Relaxed structures: amorphous SiO2/HfO2 with an oxide layer of 75% Te and 25% Nb

Each slab has the added oxide between SiO2 below and HfO2 above. Learned potentials melted, quenched and relaxed it. DFT then relaxed only its middle, for up to 12 steps.

A slab (Hf24Nb2O113Si24Te6), relaxed in r2SCAN:
169
Lattice="10.5 0 0 0 10.5 0 0 0 30" pbc="T T F"
O 7.251 0.693 5.337
O 4.544 0.043 5.42
O 0.292 7.362 5.367
O 1.915 9.595 5.492
O 9.718 9.804 5.452
O 3.735 7.748 5.562
O 5.562 2.706 5.81
O 0.119 4.393 5.785
Si 0.486 8.895 5.937
Si 3.477 9.357 5.942
Si 5.759 1.071 5.973
Si 8.717 0.44 6.068
O 9.642 1.796 6.067
O 4.323 5.068 6.067
Si 0.344 5.976 6.264
Si 3.5 6.407 6.524
Si 5.507 4.121 6.682
O 1.92 6.02 6.741
Si 10.071 3.192 6.779
O 6.832 5.11 6.814
O 9.479 6.137 7.193
O 8.721 3.647 7.544
O 8.28 10.356 7.54
O 5.866 0.78 7.57
O 0.529 8.757 7.571
O 3.595 9.379 7.571
Si 8.234 5.179 7.681
O 0.654 3.058 7.995
O 4.152 6.838 7.951
O 6.113 8.684 7.956
O 5.189 3.599 8.19
Si 6.819 10.139 8.223
Si 4.563 8.34 8.375
O 0.574 0.648 8.567
Si 0.458 9.596 8.943
Si 0.411 2.116 9.271
O 8.128 5.181 9.289
O 9.443 2.523 9.846
Si 5.427 3.701 9.779
O 1.761 9.167 9.79
O 4.306 8.607 9.931
O 9.749 9.102 9.902
O 6.81 10.334 9.867
Si 8.39 3.76 10.148
O 6.899 3.107 10.188
O 4.207 2.838 10.33
O 1.554 2.308 10.377
O 5.324 5.201 10.419
Si 3.09 9.41 10.635
O 3.424 0.474 10.76
Si 3.026 2.011 11
O 9.018 4.386 11.493
O 8.99 7.115 11.521
Si 9.465 8.658 11.454
Si 6.838 10.173 11.502
O 8.333 9.719 11.932
Si 5.471 5.503 12.014
O 2.909 8.854 12.123
O 5.893 9.012 12.125
O 6.411 1.015 12.33
Si 8.63 5.737 12.326
O 7.017 5.694 12.432
O 2.919 2.446 12.54
O 4.644 6.807 12.503
O 0.201 8.869 12.47
O 4.867 4.243 12.789
Si 5.264 8.092 13.287
Si 3.834 3.291 13.597
O 1.615 6.819 13.621
Nb 1.758 8.616 13.602
O 9.49 5.593 13.686
Te 0.881 4.792 13.751
Si 6.212 1.441 13.905
O 0.319 2.818 13.925
Te 10.095 1.101 14.005
O 7.547 2.332 14.222
O 4.164 8.906 14.248
O 1.117 0.011 14.308
O 4.843 2.208 14.26
O 6.323 7.484 14.392
O 2.853 4.164 14.521
O 6.17 0.084 14.821
O 6.875 4.606 15.454
O 0.669 4.939 15.619
O 2.078 8.468 15.558
Te 5.76 6.087 15.716
O 9.514 1.282 15.783
Te 8.114 3.023 15.967
Te 4.875 9.752 16.001
O 3.556 0.444 16.35
O 6.872 2.007 16.842
O 6.757 6.97 16.948
Te 1.003 9.255 16.861
Nb 1.987 4.6 17.02
O 3.212 5.997 17.039
O 10.484 7.708 17.033
O 3.018 3.1 17.083
O 0.827 3.605 18.34
O 2.153 8.765 18.292
O 5.165 0.431 18.603
Hf 3.516 1.751 18.596
O 8.565 3.045 18.648
O 1.527 0.859 18.714
O 5.162 2.942 18.721
O 8.481 5.734 18.733
O 1.466 5.936 18.722
O 5.015 8.221 18.669
O 8.656 0.55 18.772
O 5.074 5.713 18.848
O 8.418 8.255 18.764
Hf 10.037 7.009 18.902
Hf 6.856 1.812 18.992
Hf 3.404 6.982 18.979
Hf 10.243 1.887 19.114
Hf 6.753 7.058 19.068
O 3.075 3.266 20
O -0.001 8.585 20.098
Hf 4.995 4.303 20.231
Hf 1.425 4.476 20.24
Hf 5.037 9.629 20.212
Hf 8.551 9.661 20.219
Hf 1.671 9.825 20.21
Hf 8.5 4.398 20.257
O 6.817 3.24 20.499
O 3.238 8.489 20.473
O 6.747 8.525 20.529
O 6.813 0.53 20.649
O 3.383 0.58 20.566
O 10.285 3.219 20.618
O 10.344 0.541 20.709
O 3.244 5.744 20.662
O 6.82 5.766 20.71
O 10.245 5.81 20.671
O 1.55 4.644 22.348
O 5.05 4.642 22.346
O 8.547 4.644 22.349
O 1.551 9.895 22.345
O 5.048 9.891 22.347
O 8.547 9.894 22.344
O 1.55 1.921 22.541
O 5.049 1.918 22.542
O 8.549 1.92 22.54
O 1.548 7.169 22.54
O 5.049 7.167 22.541
O 8.548 7.169 22.541
Hf 3.298 0.804 22.832
Hf 6.798 0.804 22.831
Hf 10.299 0.806 22.828
Hf 3.298 6.053 22.83
Hf 6.798 6.053 22.832
Hf 10.298 6.055 22.832
Hf 1.55 3.389 23.932
Hf 5.05 3.388 23.93
Hf 8.549 3.389 23.932
Hf 1.55 8.639 23.928
Hf 5.049 8.637 23.93
Hf 8.549 8.64 23.928
O 3.3 4.68 24.303
O 6.796 4.68 24.304
O 10.299 4.683 24.305
O 3.298 9.93 24.304
O 6.799 9.93 24.303
O 10.298 9.932 24.298
O 3.299 2.239 24.359
O 6.8 2.239 24.358
O 10.299 2.241 24.356
O 3.298 7.489 24.355
O 6.799 7.489 24.357
O 10.299 7.492 24.356

A slab (Hf24Nb2O113Si24Te6), relaxed in r2SCAN:
169
Lattice="10.5 0 0 0 10.5 0 0 0 30" pbc="T T F"
O 6.674 5.241 5.238
O 9.338 4.465 5.378
O 5.724 2.921 5.482
O 8.583 6.984 5.467
O 5.652 0.36 5.611
O 3.814 4.537 5.693
O 0.122 8.522 5.709
O 7.84 9.416 5.705
O 0.932 2.723 5.754
Si 5.435 4.437 5.936
Si 8.158 5.497 5.867
O 5.369 8.294 5.858
O 1.144 0.239 5.952
O 3.397 1.702 6.045
O 3.029 6.829 6.074
Si 9.041 8.372 6.123
Si 5.002 1.686 6.228
Si 0.051 3.935 6.332
Si 6.322 9.556 6.271
Si 1.845 1.586 6.455
O 1.177 5.092 6.554
O 2.973 9.179 6.599
Si 1.333 9.261 6.556
Si 2.759 5.348 6.655
Si 4.019 7.942 6.69
O 5.596 4.886 7.499
O 8.157 5.403 7.495
O 9.838 3.473 7.727
O 8.956 8.503 7.745
O 5.412 1.902 7.773
O 6.14 9.698 7.889
O 1.737 1.59 8.074
O 4.577 7.365 8.126
O 0.969 8.95 8.113
O 3.217 5.222 8.238
Si 8.679 4.283 8.545
Si 4.744 5.787 8.552
O 9.903 0.354 8.807
Si 9.995 9.21 8.758
O 7.448 3.324 9.003
Si 6.245 2.257 9.122
Si 0.664 1.29 9.353
Si 6.323 9.832 9.515
O 6.806 0.871 9.737
O 9.052 5.185 9.817
O 5.401 5.673 9.987
O 0.244 2.719 10.058
O 9.994 8.319 10.085
O 7.444 8.866 10.22
O 5.356 3.006 10.258
O 4.939 9.622 10.347
O 2.017 6.008 10.608
O 1.019 0.373 10.717
Si 5.611 4.432 11.004
Si 8.745 8.447 11.108
Si 8.588 5.33 11.355
Si 0.207 3.135 11.65
O 7.105 4.678 11.63
O 8.607 6.936 11.764
O 3.951 7.683 11.805
Si 4.525 9.233 11.889
O 4.393 4.478 12.039
Te 2.119 7.148 11.96
O 9.29 9.719 11.992
Si 0.1 0.244 12.117
O 1.733 3.488 12.088
O 9.72 4.381 12.087
O 10.127 1.799 12.396
O 3.412 10.146 12.608
Si 3.022 4.152 12.797
O 5.848 9.323 12.84
O 2.562 5.683 13.349
O 0.894 10.226 13.407
Te 6.123 0.565 13.816
O 3.51 3.145 13.966
O 7.805 10.165 14.288
Hf 2.577 10.141 14.482
O 2.516 8.171 14.635
O 6.706 4.721 14.79
O 4.599 0.235 14.939
O 7.391 7.459 14.889
Te 8.073 3.339 15.264
O 1.868 1.633 15.354
O 6.589 1.621 15.449
Hf 2.938 6.412 15.411
Si 2.865 2.946 15.462
Te 8.679 9.009 15.482
O 2.096 4.397 15.627
O 4.865 6.442 15.579
O 9.126 4.98 15.741
Te 6.668 6.17 16.024
O 9.766 0.086 16.327
O 9.991 2.705 16.27
O 4.004 2.663 16.555
O 1.912 10.145 16.78
O 7.384 3.44 17.014
Te 0.156 4.388 16.958
O 7.563 9.197 16.957
Nb 0.706 1.006 17.085
Hf 5.261 1.088 17.066
O 2.27 6.703 17.172
O 4.545 9.847 17.359
O 1.372 2.882 17.733
O 6.934 1.025 18.329
O 9.505 4.168 18.587
O 9.515 1.141 18.716
O 9.472 8.303 18.654
O 4.07 1.308 18.81
Hf 7.939 2.723 18.801
Hf 8.236 9.864 18.796
O 3.685 4.682 18.897
O 4.37 7.906 18.887
Hf 3.268 9.867 18.901
O 1.544 0.718 19.129
Hf 2.771 6.608 19.078
Hf 2.871 2.818 19.233
O 1.789 8.419 19.549
O 6.571 3.651 19.739
O 1 5.97 19.781
O 6.826 9.167 19.989
Hf 10.447 7.932 20.279
O 1.175 3.032 20.44
O 6.283 6.424 20.414
Hf 0.073 1.266 20.462
Hf 10.255 4.605 20.471
Hf 5.102 4.7 20.466
Nb 5.414 8.056 20.488
O 9.553 9.886 20.742
O 9.108 2.764 20.794
O 4.013 9.606 20.786
O 3.895 3.075 20.924
O 9.273 6.336 20.927
O 3.799 6.401 20.929
O 5.15 1.093 22.538
O 10.402 1.102 22.542
O 5.144 4.596 22.533
O 10.395 4.611 22.539
O 5.152 8.092 22.541
O 10.403 8.116 22.55
O 2.62 1.1 22.734
O 7.871 1.101 22.738
O 2.615 4.599 22.726
O 7.867 4.606 22.733
O 2.621 8.102 22.737
O 7.873 8.105 22.745
Hf 3.731 2.85 23.015
Hf 8.98 2.855 23.019
Hf 3.735 6.349 23.016
Hf 8.985 6.355 23.029
Hf 3.736 9.85 23.021
Hf 8.989 9.855 23.033
Hf 1.147 1.103 24.127
Hf 6.397 1.098 24.126
Hf 1.147 4.603 24.122
Hf 6.393 4.599 24.121
Hf 1.153 8.105 24.132
Hf 6.398 8.097 24.129
O 5.096 2.85 24.491
O 2.291 2.854 24.544
O 7.538 2.851 24.544
O 10.347 2.862 24.493
O 2.297 6.349 24.544
O 5.1 6.342 24.494
O 10.354 6.359 24.502
O 5.101 9.846 24.499
O 2.296 9.855 24.55
O 10.353 9.863 24.513
O 7.543 6.348 24.553
O 7.543 9.851 24.555

A slab (Hf24Nb2O113Si24Te6), relaxed in r2SCAN:
169
Lattice="10.5 0 0 0 10.5 0 0 0 30" pbc="T T F"
O 9.456 5.36 5.229
O 4.896 7.964 5.225
O 6.75 5.894 5.251
O 4.37 0.25 5.526
O 0.571 7.324 5.526
O 1.628 4.806 5.612
O 2.514 9.02 5.627
O 4.18 5.397 5.683
Si 5.356 6.507 5.844
Si 4.083 9.208 5.949
O 6.089 2.103 5.992
O 3.513 2.834 5.97
Si 0.357 5.767 5.965
O 0.042 10.028 5.979
Si 8.049 5.33 6.056
Si 1.043 8.726 6.186
Si 4.574 1.642 6.343
Si 3.06 4.377 6.284
O 7.927 3.803 6.564
O 8.487 1.21 6.761
Si 7.349 2.369 6.973
Si 9.803 0.37 7.184
O 8.207 6.273 7.376
O 5.62 6.753 7.427
O 4.476 9.098 7.53
O 0.142 5.611 7.585
O 1.114 8.47 7.778
O 4.504 1.344 7.948
O 0.369 1.413 7.888
O 2.906 4.525 7.907
O 9.441 9.755 8.312
Si 4.758 7.742 8.364
O 6.78 2.412 8.509
Si 9.351 6.058 8.49
O 3.315 7.041 8.531
Si 0.017 8.71 8.936
Si 5.725 1.267 9.073
Si 2.956 5.571 9.152
O 9.615 7.436 9.266
O 6.937 0.203 9.524
Si 0.291 1.796 9.473
O 9.303 4.988 9.676
O 0.694 3.296 9.777
O 5.282 8.109 9.819
O 9.298 1.479 10.045
O 1.554 5.64 9.996
O 4.189 5.154 10.135
O 1.463 1.012 10.241
O 0.913 9.018 10.251
O 4.805 1.1 10.389
Si 0.259 4.707 10.375
Si 8.085 0.565 10.623
Si 1.537 10.208 11.158
O 8.73 9.715 11.255
O 6.06 3.641 11.364
Si 5.209 4.985 11.404
Si 5.215 7.834 11.414
O 6.055 6.429 11.567
Si 4.569 0.182 11.699
O 3.061 10.097 11.673
O 7.433 1.352 11.919
O 10.405 4.75 11.948
O 5.532 9.363 11.956
O 3.843 7.462 12.234
O 0.55 10.313 12.435
Si 9.649 9.491 12.581
O 4.288 4.922 12.77
O 4.79 1.274 12.907
O 9.863 7.916 12.895
O 1.877 5.986 13.026
Te 6.372 2.375 13.104
Si 3.439 6.224 13.226
Si 0.62 5.061 13.355
O 8.932 10.069 13.909
O 1.072 3.618 13.957
O 10.238 5.782 14.52
O 6.698 1.271 14.694
O 3.727 6.489 14.799
Te 9.748 7.618 14.87
O 9.186 2.362 14.984
O 0.857 8.536 15.103
Te 0.505 2.454 15.37
Hf 8.377 0.481 15.507
Te 4.067 8.216 15.662
Te 4.096 1.081 16.2
O 2.443 0.204 16.288
O 7.559 9.335 16.361
O 2.728 2.978 16.519
O 5.544 7.447 16.527
O 10.071 0.181 16.612
O 0.25 3.865 16.649
O 4.956 9.941 16.777
O 10.118 7.645 17.096
O 2.821 8.073 17.082
Hf 0.993 9.354 17.108
Nb 1.934 4.18 17.644
Te 7.051 4.484 17.61
O 3.137 5.535 17.753
Nb 6.55 8.711 17.762
O 4.424 1.749 17.931
O 7.114 2.631 17.872
O 7.762 7.567 18.471
O 5.585 4.875 18.676
O 8.46 5.054 18.815
O 1.471 0.109 18.882
O 0.804 5.514 18.937
Hf 9.783 6.991 18.943
O 7.136 10.292 18.884
O 1.151 8.147 18.97
Hf 2.936 7.12 19.089
O 4.775 7.904 19.113
O 1.911 3.181 19.296
Hf 2.959 1.359 19.495
Hf 6.066 1.58 19.492
O 4.577 0.086 19.73
O 4.386 2.666 20.29
O 9.647 8.498 20.273
O 6.788 3.223 20.469
Hf 5.004 4.54 20.639
Hf 1.01 9.619 20.643
Hf 0.954 4.487 20.705
O 3.115 5.538 20.723
O 9.947 3.296 20.777
Hf 8.297 4.412 20.819
Hf 8.091 9.755 20.751
O 2.817 8.336 20.859
Hf 4.764 9.017 20.871
O 9.937 5.877 21.098
O 6.638 8.484 21.101
O 9.932 0.32 21.205
O 2.53 0.632 21.236
O 6.67 0.729 21.229
O 6.553 5.664 21.247
O 1.208 4.625 22.833
O 4.715 4.625 22.835
O 8.209 4.622 22.837
O 1.208 9.874 22.833
O 4.718 9.874 22.834
O 8.209 9.873 22.837
O 1.207 1.898 23.026
O 4.71 1.9 23.027
O 8.207 1.898 23.033
O 1.21 7.149 23.025
O 4.712 7.149 23.029
O 8.21 7.148 23.031
Hf 2.96 0.785 23.317
Hf 6.459 0.782 23.322
Hf 9.957 0.783 23.32
Hf 2.96 6.035 23.317
Hf 6.461 6.033 23.321
Hf 9.959 6.034 23.319
Hf 1.209 3.369 24.415
Hf 4.71 3.369 24.417
Hf 8.208 3.369 24.42
Hf 1.211 8.619 24.415
Hf 4.713 8.619 24.418
Hf 8.211 8.618 24.42
O 2.958 2.221 24.841
O 6.456 2.219 24.847
O 9.96 2.221 24.844
O 2.958 4.661 24.787
O 6.459 4.659 24.794
O 9.958 4.661 24.791
O 2.96 7.471 24.842
O 6.461 7.468 24.846
O 9.963 7.471 24.843
O 2.961 9.912 24.785
O 6.46 9.909 24.796
O 9.96 9.911 24.792

A slab (Hf24Nb2O113Si24Te6), relaxed in r2SCAN:
169
Lattice="10.5 0 0 0 10.5 0 0 0 30" pbc="T T F"
O 3.771 7.743 5.271
O 9.585 5.311 5.374
O 9.933 0.17 5.549
O 9.465 2.635 5.497
O 1.26 6.575 5.548
O 1.648 9.165 5.648
O 5.697 9.625 5.551
O 7.476 1.032 5.911
O 9.752 8.157 5.927
O 6.062 6.858 6.042
Si 2.315 7.725 5.967
Si 10.224 6.617 6.112
Si 5.131 8.196 6.058
O 4.958 1.707 6.248
Si 9.016 1.282 6.265
Si 9.757 3.975 6.302
Si 0.182 9.459 6.264
Si 6.038 0.501 6.374
O 5.662 4.224 6.616
O 0.708 3.971 7.019
Si 4.71 3.021 7.186
O 3.136 3.356 7.214
Si 5.891 5.716 7.216
O 8.655 4.036 7.491
O 2.402 7.455 7.577
O 4.741 8.423 7.628
O 9.818 6.382 7.684
O 0.458 9.829 7.84
O 6.136 0.165 7.934
O 9.345 1.273 7.886
Si 1.774 3.389 8.084
O 4.539 5.926 8.107
O 7.151 5.95 8.205
Si 8.667 5.42 8.325
Si 3.788 7.325 8.384
O 1.317 1.88 8.515
Si 0.189 0.711 8.674
O 5.104 2.772 8.73
O 1.86 4.346 9.369
Si 6.278 0.191 9.488
O 7.41 9.602 9.815
O 8.904 5.023 9.912
O 3.928 7.725 9.953
O 4.818 10.278 10.048
O 6.801 1.608 10.126
O 10.354 0.261 10.168
Si 5.709 2.848 10.228
O 6.336 4.285 10.539
O 7.679 7.187 10.746
Te 9.126 2.888 10.838
Si 4.45 8.958 10.911
Si 1.574 4.391 10.955
Si 7.434 8.719 11.16
O 0.335 3.435 11.348
O 4.79 2.321 11.448
O 1.386 5.894 11.471
Nb 7.451 5.542 11.652
O 5.875 8.723 11.741
Si 9.898 10.483 11.718
O 2.772 3.755 11.774
O 3.165 9.302 11.79
O 8.725 9.353 11.961
O 9.271 1.424 12.146
O 8.258 3.773 12.212
O 0.758 10.219 12.53
Si 3.837 2.909 12.611
O 5.99 5.892 12.771
Si 2.038 9.309 12.944
O 8.731 6.185 12.956
Si 1.786 6.33 13
O 3.38 6.178 13.213
O 1.4 7.866 13.184
O 3.125 1.76 13.469
O 4.632 3.887 13.606
Si 4.74 5.503 13.794
O 0.911 5.43 14.031
O 2.842 9.803 14.251
Te 9.475 5.341 14.531
Si 3.183 0.804 14.793
Te 8.549 1.286 15.057
O 4.973 5.951 15.297
O 9.701 10.43 15.441
O 4.64 0.92 15.494
O 9.484 6.85 15.551
O 9.576 2.673 15.768
O 2.015 1.076 15.857
O 7.516 4.798 16.136
O 4.685 3.476 16.418
O 7.368 1.619 16.603
Te 1.768 3.772 16.598
O 0.832 8.446 16.656
O 0.116 4.732 16.861
Te 4.943 8.604 16.893
Nb 5.44 1.93 17.015
Hf 0.835 10.338 16.977
Hf 5.773 5.269 17.073
O 6.28 7.352 17.29
Hf 8.565 3.654 17.408
O 2.696 5.181 17.412
Hf 10.291 6.991 17.496
O 5.385 10.255 17.798
O 9.82 0.693 17.979
O 1.701 2.641 18.084
O 6.551 3.504 18.136
O 3.956 7.919 18.291
O 8.953 8.074 18.31
O 8.866 5.315 18.533
O 4.683 1.935 18.708
O 1.815 10.155 18.688
O 5.042 5.561 19.043
O 1.295 7.187 19.009
O 9.038 2.826 19.252
Hf 2.567 5.554 19.42
Te 9.203 0.865 19.71
Hf 5.073 0.235 19.952
O 0.921 4.446 20
O 6.505 9.218 19.997
Hf 5.564 3.481 20.144
Hf 5.178 7.563 20.11
Hf 1.774 8.812 20.116
Hf 1.919 2.616 20.153
Hf 8.527 8.155 20.227
O 3.466 3.933 20.265
Hf 9.086 4.68 20.399
O 3.795 9.258 20.427
O 10.209 9.463 20.358
O 6.459 1.577 20.626
O 0.183 1.54 20.689
O 7.165 4.342 20.712
O 9.826 6.609 20.709
O 6.983 6.874 20.739
O 3.39 1.352 20.757
O 3.334 6.822 20.75
O 5.159 2.833 22.345
O 8.657 2.834 22.348
O 1.653 2.833 22.351
O 1.658 8.084 22.361
O 5.16 8.085 22.361
O 8.661 8.087 22.363
O 1.657 0.306 22.549
O 5.158 0.305 22.548
O 1.659 5.558 22.549
O 5.159 5.559 22.544
O 8.658 5.561 22.55
O 8.658 0.306 22.555
Hf 3.408 1.423 22.831
Hf 6.907 1.421 22.833
Hf 10.407 1.424 22.837
Hf 3.409 6.675 22.842
Hf 6.908 6.676 22.841
Hf 10.409 6.677 22.843
Hf 1.657 4.087 23.935
Hf 5.158 4.085 23.93
Hf 8.656 4.085 23.933
Hf 1.658 9.34 23.944
Hf 5.157 9.34 23.945
Hf 8.658 9.338 23.948
O 3.409 2.794 24.3
O 6.907 2.792 24.302
O 10.404 2.793 24.308
O 3.408 8.046 24.315
O 6.909 8.044 24.317
O 10.411 8.046 24.318
O 3.409 5.234 24.363
O 6.905 5.233 24.362
O 10.408 5.234 24.363
O 3.408 10.49 24.366
O 6.904 10.487 24.369
O 10.409 10.489 24.37

A slab (Hf24Nb2O113Si24Te6), relaxed in r2SCAN:
169
Lattice="10.5 0 0 0 10.5 0 0 0 30" pbc="T T F"
O 0.125 0.099 5.218
O 0.422 7.996 5.276
O 2.744 9.601 5.425
O 8.546 9.056 5.522
O 8.246 1.367 5.642
Si 1.164 9.407 5.684
O 7.656 3.997 5.827
O 8.871 6.288 5.785
Si 9.131 0.048 5.925
Si 9.46 7.758 6.005
O 4.395 0.877 6.375
O 6.388 6.367 6.362
O 4.925 8.612 6.44
Si 7.792 2.586 6.632
Si 7.702 5.45 6.561
Si 3.871 9.848 6.61
O 3.899 6.18 7.082
Si 5.206 7.167 7.123
O 3.931 3.467 7.186
O 6.352 2.299 7.286
O 1.158 9.436 7.295
Si 4.771 2.083 7.418
O 9.624 7.905 7.641
O 9.299 10.493 7.554
O 8.867 2.793 7.843
Si 3.706 4.853 8.018
Si 10.282 9.322 8.102
O 7.91 5.144 8.167
O 3.472 9.816 8.197
O 2.251 5.004 8.717
O 5.641 7.363 8.688
O 4.45 1.598 8.931
Si 8.786 3.986 8.954
O 10.212 4.688 9.076
O 4.823 4.989 9.246
Si 3.689 0.272 9.467
O 1.538 2.816 9.631
Si 1.157 4.364 9.658
O 10.257 9.207 9.715
Si 5.379 6.369 9.959
O 2.241 0.446 10.153
O 10.209 1.159 10.322
O 8.238 3.381 10.313
Si 1.231 1.601 10.612
O 4.572 10.189 10.676
O 6.742 6.204 10.871
O 4.175 6.962 10.9
Si 9.742 10.195 10.889
O 1.119 4.865 11.183
O 8.135 10.109 11.188
O 1.551 7.317 11.722
O 9.38 6.27 11.759
Si 8.082 2.916 11.861
O 6.898 1.798 12.001
Si 0.497 6.089 12.035
Si 7.793 5.869 12.083
Si 3.153 7.337 12.106
O 1.526 2.028 12.153
Si 4.379 10.143 12.282
O 10.488 10.059 12.308
Si 7.279 0.263 12.424
O 7.645 4.317 12.533
O 9.359 2.285 12.592
O 3.526 8.819 12.673
O 5.912 9.963 12.772
O 3.778 1 12.987
O 3.356 6.193 13.277
Si 2.488 1.891 13.464
O 7.356 6.59 13.471
O 0.746 5.7 13.594
O 8.109 0.221 13.822
Hf 10.063 0.823 13.795
O 2.775 3.438 14.016
O 1.571 1.078 14.521
Nb 2.361 5.231 14.585
Si 7.437 5.973 14.998
O 8.8 5.04 15.149
O 1.958 7.599 15.137
O 10.27 9.555 15.132
O 9.819 2.361 15.3
O 6.192 5.059 15.446
Te 6.595 9.063 15.489
Te 6.302 2.124 15.652
Te 0.112 7.831 15.702
O 5.609 0.386 15.784
O 0.918 4.808 15.941
O 7.632 7.315 15.88
O 4.826 8.34 16.045
O 3.374 5.792 16.187
Te 9.803 3.898 16.317
O 4.806 2.949 16.39
Nb 3.103 8.221 16.761
O 2.79 10.073 16.773
Te 1.18 0.676 16.89
O 1.801 2.416 17.095
Hf 4.998 4.879 17.07
O 7.427 9.559 17.066
O 7.375 2.325 17.189
O 0.968 8.175 17.365
O 5.984 6.399 17.821
O 3.516 7.788 18.545
O 1.001 0.738 18.841
O 5.933 4.072 18.845
O 3.354 4.406 18.83
O 3.626 1.33 18.894
O 8.761 0.81 19.041
O 0.814 4.253 19.012
O 8.617 7.683 18.988
Hf 7.563 9.582 19.044
O 8.443 4.38 19.068
Hf 2.06 2.494 19.218
Te 1.913 5.83 19.157
Hf 7.258 2.438 19.302
Hf 7.187 6.111 19.331
O 6.234 0.561 19.42
O 6.181 8.313 19.795
Hf 4.454 7.777 20.442
Hf 10.09 0.632 20.524
Hf 4.569 0.893 20.486
Hf 4.686 4.208 20.511
Hf 9.792 4.229 20.545
O 0.508 6.154 20.503
Hf 9.81 7.842 20.616
O 0.524 9.358 20.584
O 0.529 2.459 20.665
O 5.67 5.975 20.7
O 5.817 2.577 20.821
O 3.096 6.035 20.785
O 3.686 9.557 20.95
O 8.499 2.603 20.978
O 3.227 2.659 21.001
O 8.489 9.54 20.984
O 8.518 6.025 21.067
O 4.4 0.796 22.644
O 4.4 4.303 22.649
O 4.4 7.796 22.646
O 9.652 0.798 22.655
O 9.652 4.3 22.657
O 9.653 7.795 22.656
O 1.873 0.796 22.842
O 7.125 0.798 22.846
O 1.871 4.3 22.836
O 7.126 4.298 22.846
O 1.87 7.794 22.842
O 7.124 7.798 22.848
Hf 2.989 2.549 23.124
Hf 8.242 2.547 23.136
Hf 2.991 6.048 23.128
Hf 8.242 6.05 23.14
Hf 2.988 9.546 23.126
Hf 8.24 9.548 23.138
Hf 0.408 0.796 24.237
Hf 5.651 0.796 24.23
Hf 0.408 4.297 24.237
Hf 5.654 4.298 24.233
Hf 0.406 7.795 24.24
Hf 5.65 7.797 24.234
O 4.357 2.549 24.598
O 9.612 2.548 24.61
O 4.356 6.056 24.607
O 9.61 6.053 24.616
O 4.357 9.549 24.599
O 9.613 9.549 24.609
O 1.555 2.55 24.653
O 6.799 2.547 24.657
O 1.554 6.043 24.66
O 6.798 6.046 24.661
O 1.555 9.544 24.659
O 6.799 9.548 24.662
